Relaxed structures: In0.1875Al0.0625Ga0.75As/In0.0625Al0.3125Ga0.625As on GaAs(001)

Each layer is strained to the substrate's lattice, and an alloy is one quasirandom cell.

A superlattice of the two layers (Al9As48Ga33In6), relaxed in r2SCAN:
96
Lattice="7.9917 0 0 0 7.9917 0 0 0 34.5776" pbc="T T T"
In 0.026 0.016 0.726
Ga 3.979 0.021 0.718
Ga 0.022 3.974 0.7
Ga 3.984 3.979 0.676
As 5.981 3.91 2.062
As 5.9 0.1 2.186
As 2.025 3.993 2.151
As 2.098 7.989 2.277
Ga 2.036 2.031 3.636
Ga 5.952 2.043 3.626
Ga 2.05 5.956 3.64
In 5.965 5.964 3.632
As 7.987 2.097 4.994
As 3.996 2.018 5.119
As 0.102 5.896 5.084
As 3.916 5.99 5.204
In 0.012 0.023 6.557
Ga 3.981 0.024 6.582
Al 0.016 3.976 6.553
Ga 3.984 3.985 6.573
As 2.008 3.98 7.99
As 5.986 3.995 7.97
As 2.085 0.01 8.104
As 5.905 0.001 8.084
Ga 2.033 2.033 9.45
Ga 5.954 2.034 9.45
Ga 2.034 5.955 9.451
Ga 5.956 5.957 9.451
As 0.01 2.088 10.79
As 0.001 5.9 10.812
As 3.979 2.019 10.914
As 3.994 5.974 10.934
In 0.022 0.011 12.318
Ga 3.975 0.015 12.335
Ga 0.022 3.979 12.315
Ga 3.983 3.983 12.361
As 6.009 3.91 13.717
As 5.905 0.097 13.792
As 1.993 3.995 13.804
As 2.084 7.986 13.88
Ga 2.006 2.012 15.263
Ga 5.981 2.022 15.258
Ga 2.013 5.974 15.271
In 5.99 5.98 15.263
As 3.994 2.014 16.697
As 7.989 1.991 16.682
As 0.096 6 16.773
As 3.911 5.985 16.785
Al 0.02 0.019 18.148
Ga 3.978 0.021 18.145
Ga 0.017 3.976 18.138
Ga 3.977 3.978 18.143
As 5.98 3.993 19.53
As 1.998 0.022 19.593
As 5.993 0.004 19.552
As 2.009 3.973 19.57
Al 2.015 2.012 21.005
Ga 5.972 2.013 20.97
Al 2.015 5.979 20.966
Ga 5.97 5.979 20.963
As 7.99 5.899 22.334
As 4.001 1.994 22.441
As 7.983 2.092 22.35
As 3.992 5.996 22.426
Ga 3.999 3.998 23.86
Al 7.982 3.999 23.851
Al 4.002 7.987 23.868
In 7.987 7.987 23.858
As 1.992 3.995 25.28
As 5.994 3.997 25.288
As 2.091 7.99 25.369
As 5.901 7.989 25.376
Ga 2.011 2.016 26.74
Ga 5.979 2.017 26.741
Ga 2.011 5.973 26.74
Ga 5.979 5.973 26.741
As 7.989 1.998 28.147
As 7.988 5.991 28.142
As 3.996 2.01 28.169
As 3.997 5.979 28.164
Ga 3.998 3.998 29.571
Ga 7.988 3.998 29.566
Ga 3.999 7.987 29.571
Al 7.99 7.987 29.565
As 2.009 4.005 30.972
As 5.981 3.998 30.986
As 1.993 7.98 30.986
As 5.997 7.987 31
Al 2.012 2.007 32.365
Ga 5.976 2.007 32.409
Al 2.012 5.982 32.407
Ga 5.976 5.982 32.422
As 3.969 1.99 33.826
As 0.023 2.08 33.753
As 0.006 5.906 33.794
As 3.988 6.005 33.867
